Relaxed structures: Fm-3m Pt(100) on P63/mcm Sc5Si3(10-10)

12 cells of Pt(100) on 2 of Sc5Si3(10-10), with [010] along [1-210]; the film is strained by +0.1% and −1.3% in the plane and +1.1% along its normal. The learned potential PET-MAD placed the film on the substrate, for up to three pairs of terminations. DFT then relaxed up to 6 Å on each side of the interface, with the rest of the substrate held and the rest of the film rigid, and the same atoms of each slab alone.

The strained slab of Fm-3m Pt(100) alone (Pt72), relaxed in r2SCAN+rVV10:
72
Lattice="0 7.8823 0 -11.6513 0 0 0 0 23.04" pbc="T T F"
Pt -8.13 0.486 6.649
Pt -4.247 0.485 6.649
Pt -0.363 0.486 6.649
Pt -10.072 2.456 6.649
Pt -6.189 2.456 6.649
Pt -2.305 2.456 6.649
Pt -8.13 4.427 6.649
Pt -4.247 4.427 6.649
Pt -0.363 4.427 6.649
Pt -10.072 6.397 6.649
Pt -6.188 6.398 6.649
Pt -2.305 6.397 6.649
Pt -10.072 0.485 8.576
Pt -6.189 0.485 8.577
Pt -2.305 0.485 8.576
Pt -8.13 2.456 8.576
Pt -4.247 2.456 8.576
Pt -0.363 2.456 8.576
Pt -10.072 4.427 8.576
Pt -6.189 4.427 8.576
Pt -2.305 4.426 8.576
Pt -8.13 6.397 8.576
Pt -4.247 6.397 8.577
Pt -0.363 6.397 8.576
Pt -8.131 0.485 10.537
Pt -4.247 0.485 10.537
Pt -0.363 0.485 10.537
Pt -10.073 2.456 10.537
Pt -6.189 2.456 10.537
Pt -2.305 2.456 10.537
Pt -8.131 4.426 10.537
Pt -4.247 4.426 10.537
Pt -0.363 4.426 10.537
Pt -10.073 6.397 10.537
Pt -6.189 6.397 10.537
Pt -2.305 6.397 10.537
Pt -10.073 0.485 12.506
Pt -6.189 0.485 12.506
Pt -2.305 0.485 12.506
Pt -8.131 2.456 12.506
Pt -4.247 2.456 12.506
Pt -0.363 2.456 12.506
Pt -10.073 4.426 12.506
Pt -6.189 4.426 12.506
Pt -2.305 4.426 12.506
Pt -8.131 6.397 12.506
Pt -4.247 6.397 12.506
Pt -0.363 6.397 12.506
Pt -8.13 0.484 14.485
Pt -4.247 0.484 14.485
Pt -0.363 0.484 14.485
Pt -10.072 2.454 14.485
Pt -6.189 2.454 14.485
Pt -2.305 2.454 14.485
Pt -8.13 4.425 14.485
Pt -4.247 4.425 14.485
Pt -0.363 4.425 14.485
Pt -10.072 6.395 14.485
Pt -6.189 6.395 14.485
Pt -2.305 6.395 14.485
Pt -10.073 0.484 16.415
Pt -6.189 0.484 16.415
Pt -2.305 0.484 16.415
Pt -8.131 2.454 16.415
Pt -4.247 2.454 16.415
Pt -0.363 2.454 16.415
Pt -10.073 4.425 16.415
Pt -6.189 4.425 16.415
Pt -2.305 4.425 16.415
Pt -8.131 6.395 16.415
Pt -4.247 6.395 16.415
Pt -0.363 6.395 16.415

The interface (Pt72Sc40Si24), relaxed in r2SCAN+rVV10:
136
Lattice="0 7.8823 0 -11.6513 0 0 0 0 38.4" pbc="T T F"
Si -10.186 2.266 7.386
Si -4.36 2.266 7.386
Si -7.272 5.614 7.388
Si -1.446 5.614 7.388
Sc -5.826 0.005 7.855
Sc 0 0.005 7.855
Sc -8.739 7.878 7.855
Sc -2.913 7.878 7.855
Sc -7.289 3.013 8.26
Sc -1.463 3.013 8.26
Sc -10.204 4.866 8.256
Sc -4.379 4.866 8.256
Sc -10.196 2.033 10.046
Sc -4.37 2.033 10.046
Sc -7.28 5.85 10.048
Sc -1.454 5.85 10.048
Si -7.283 0.89 10.053
Si -1.458 0.89 10.053
Si -10.199 6.99 10.052
Si -4.373 6.99 10.052
Sc -7.284 2.998 11.706
Sc -1.459 2.998 11.706
Sc -10.193 4.886 11.706
Sc -4.367 4.886 11.706
Sc -8.739 0 12.309
Sc -5.826 0 12.309
Sc -2.913 0 12.309
Sc 0 0 12.309
Si -10.195 2.386 12.728
Si -4.369 2.386 12.728
Si -7.282 5.497 12.728
Si -1.456 5.497 12.728
Si -7.282 1.555 14.166
Si -1.456 1.555 14.166
Si -10.195 6.327 14.166
Si -4.369 6.327 14.166
Sc -8.75 3.908 14.556
Sc -5.81 3.915 14.571
Sc -2.899 3.972 14.591
Sc -0.007 3.964 14.599
Sc -7.279 6.885 15.097
Sc -10.183 0.935 15.22
Sc -4.351 0.945 15.214
Sc -1.441 6.981 15.252
Sc -7.219 1.854 16.809
Si -10.263 3.069 16.837
Si -4.298 3.104 16.845
Si -7.315 4.716 16.761
Sc -1.452 2.014 16.868
Si -1.459 4.888 16.899
Sc -10.085 5.951 16.86
Sc -4.433 5.993 16.857
Sc -7.252 6.931 18.243
Sc -10.487 0.891 18.724
Sc -4.141 1.01 18.685
Sc -1.488 7.012 18.841
Sc -5.898 3.809 18.932
Sc -8.709 3.564 18.976
Sc -11.498 4.28 19.114
Sc -3.02 4.253 19.142
Si -7.108 1.346 19.475
Si -1.414 2.075 19.578
Si -9.395 6.274 19.644
Si -5.006 6.329 19.646
Pt -8.949 0.51 20.844
Pt -10.983 2.377 20.947
Pt -7.201 6.214 20.854
Pt -11.308 6.414 20.902
Pt -5.399 0.466 20.967
Pt -3.428 2.354 20.976
Pt -3.117 6.408 20.973
Pt -1.372 0.486 21.226
Pt -7.192 2.819 21.226
Pt -1.391 4.307 21.195
Pt -9.306 4.494 21.274
Pt -5.088 4.486 21.268
Pt -11.031 0.486 23.106
Pt -7.199 0.535 23.13
Pt -3.342 0.484 23.137
Pt -9.175 2.454 23.127
Pt -5.211 2.462 23.144
Pt -9.107 6.493 23.117
Pt -5.28 6.471 23.149
Pt -1.359 2.456 23.184
Pt -11.102 4.461 23.239
Pt -1.358 6.407 23.159
Pt -7.198 4.516 23.263
Pt -3.281 4.459 23.255
Pt -9.134 0.525 25.133
Pt -5.251 0.525 25.14
Pt -1.357 0.515 25.129
Pt -7.195 2.484 25.145
Pt -11.068 2.471 25.16
Pt -3.305 2.473 25.166
Pt -9.141 4.468 25.163
Pt -5.247 4.466 25.169
Pt -1.358 4.454 25.178
Pt -3.307 6.449 25.168
Pt -11.066 6.452 25.157
Pt -7.197 6.465 25.169
Pt -11.074 0.523 27.12
Pt -7.19 0.523 27.12
Pt -3.306 0.523 27.12
Pt -9.132 2.494 27.12
Pt -5.248 2.494 27.12
Pt -1.364 2.494 27.12
Pt -11.074 4.465 27.12
Pt -7.19 4.465 27.12
Pt -3.306 4.465 27.12
Pt -9.132 6.435 27.12
Pt -5.248 6.435 27.12
Pt -1.364 6.435 27.12
Pt -9.131 0.522 29.099
Pt -5.248 0.522 29.099
Pt -1.364 0.522 29.099
Pt -11.073 2.493 29.099
Pt -7.189 2.493 29.099
Pt -3.306 2.493 29.099
Pt -9.131 4.463 29.099
Pt -5.248 4.463 29.099
Pt -1.364 4.463 29.099
Pt -11.073 6.434 29.099
Pt -7.189 6.434 29.099
Pt -3.306 6.434 29.099
Pt -11.074 0.522 31.029
Pt -7.19 0.522 31.029
Pt -3.306 0.522 31.029
Pt -9.132 2.493 31.029
Pt -5.248 2.493 31.029
Pt -1.364 2.493 31.029
Pt -11.074 4.463 31.029
Pt -7.19 4.463 31.029
Pt -3.306 4.463 31.029
Pt -9.132 6.434 31.029
Pt -5.248 6.434 31.029
Pt -1.364 6.434 31.029

The interface (Pt72Sc40Si24), relaxed in r2SCAN+rVV10:
136
Lattice="0 7.8823 0 -11.6513 0 0 0 0 38.4" pbc="T T F"
Sc -7.281 2.879 7.405
Sc -1.455 2.879 7.405
Sc -10.195 5.008 7.404
Sc -4.37 5.008 7.404
Sc -11.648 -0.001 7.95
Sc -8.74 0.002 7.95
Sc -5.822 -0.001 7.95
Sc -2.914 0.002 7.95
Si -10.194 2.413 8.103
Si -4.368 2.413 8.103
Si -7.278 5.47 8.095
Si -1.453 5.47 8.095
Si -10.194 6.341 9.749
Si -4.369 6.341 9.749
Si -7.28 1.544 9.752
Si -1.455 1.544 9.752
Sc -8.738 3.942 10.12
Sc -5.825 3.943 10.12
Sc -2.912 3.942 10.12
Sc 0.001 3.943 10.12
Sc -7.283 6.906 10.749
Sc -1.457 6.906 10.749
Sc -10.196 0.978 10.751
Sc -4.37 0.978 10.751
Sc -7.282 1.904 12.399
Sc -1.456 1.904 12.399
Si -10.195 3.111 12.399
Si -4.369 3.111 12.399
Si -7.282 4.772 12.399
Si -1.456 4.772 12.399
Sc -10.195 5.978 12.399
Sc -4.369 5.978 12.399
Sc -10.195 0.952 14.048
Sc -4.369 0.952 14.048
Sc -7.282 6.93 14.048
Sc -1.456 6.93 14.048
Sc -5.839 3.915 14.644
Sc -11.639 3.963 14.645
Sc -8.739 3.942 14.681
Sc -2.913 3.942 14.674
Si -1.382 1.539 15.034
Si -4.448 6.341 15.034
Si -7.314 1.561 15.121
Si -10.167 6.32 15.121
Si -10.212 2.36 16.488
Si -7.263 5.519 16.486
Si -4.373 2.421 16.567
Si -1.452 5.456 16.569
Sc -2.914 7.878 16.781
Sc -5.822 0.103 16.997
Sc -0.006 7.777 16.999
Sc -8.74 7.88 17.052
Sc -1.424 2.907 17.435
Sc -4.404 4.97 17.433
Sc -7.317 3.099 17.708
Sc -10.162 4.78 17.707
Si -1.784 0.731 19.092
Si -4.044 7.145 19.092
Sc -10.258 1.9 19.173
Sc -7.218 5.981 19.168
Si -7.286 0.957 19.367
Sc -4.213 2.35 19.375
Sc -1.617 5.52 19.376
Si -10.197 6.916 19.374
Pt -1.055 3.033 19.998
Pt -8.736 3.942 19.955
Pt -4.783 4.833 19.992
Pt -5.459 0.212 20.676
Pt -6.527 2.8 20.681
Pt -10.954 5.065 20.683
Pt -0.38 7.651 20.677
Pt -8.738 7.878 20.932
Pt -2.707 1.341 21.198
Pt -3.135 6.516 21.197
Pt -10.615 2.024 21.564
Pt -6.877 5.831 21.561
Pt -2.922 3.928 22.178
Pt -4.797 2.027 22.845
Pt -1.045 5.827 22.84
Pt -6.755 0.04 23.144
Pt -8.602 1.954 23.145
Pt -8.893 5.896 23.139
Pt -10.736 7.812 23.143
Pt -1.075 2.096 23.185
Pt -6.737 3.828 23.167
Pt -10.761 4.026 23.167
Pt -4.768 5.758 23.185
Pt -2.921 7.868 23.384
Pt -6.763 1.945 25.098
Pt -10.698 1.977 25.099
Pt -2.95 2.017 25.095
Pt -8.748 3.926 25.101
Pt -4.815 3.882 25.095
Pt -1.028 3.97 25.095
Pt -2.892 5.834 25.094
Pt -10.731 5.907 25.097
Pt -6.796 5.873 25.099
Pt -8.747 7.866 25.119
Pt -4.878 7.869 25.147
Pt -0.965 7.864 25.146
Pt -8.747 1.954 27.075
Pt -4.863 1.954 27.075
Pt -0.979 1.954 27.075
Pt -10.689 3.925 27.075
Pt -6.805 3.925 27.075
Pt -2.921 3.925 27.075
Pt -8.747 5.896 27.075
Pt -4.863 5.896 27.075
Pt -0.979 5.896 27.075
Pt -10.689 7.866 27.075
Pt -6.805 7.866 27.075
Pt -2.921 7.866 27.075
Pt -10.688 1.953 29.054
Pt -6.804 1.953 29.054
Pt -2.921 1.953 29.054
Pt -8.746 3.923 29.054
Pt -4.863 3.923 29.054
Pt -0.979 3.923 29.054
Pt -10.688 5.894 29.054
Pt -6.804 5.894 29.054
Pt -2.921 5.894 29.054
Pt -8.746 7.865 29.054
Pt -4.863 7.865 29.054
Pt -0.979 7.865 29.054
Pt -8.747 1.953 30.984
Pt -4.863 1.953 30.984
Pt -0.979 1.953 30.984
Pt -10.689 3.923 30.984
Pt -6.805 3.923 30.984
Pt -2.921 3.923 30.984
Pt -8.747 5.894 30.984
Pt -4.863 5.894 30.984
Pt -0.979 5.894 30.984
Pt -10.689 7.865 30.984
Pt -6.805 7.865 30.984
Pt -2.921 7.865 30.984
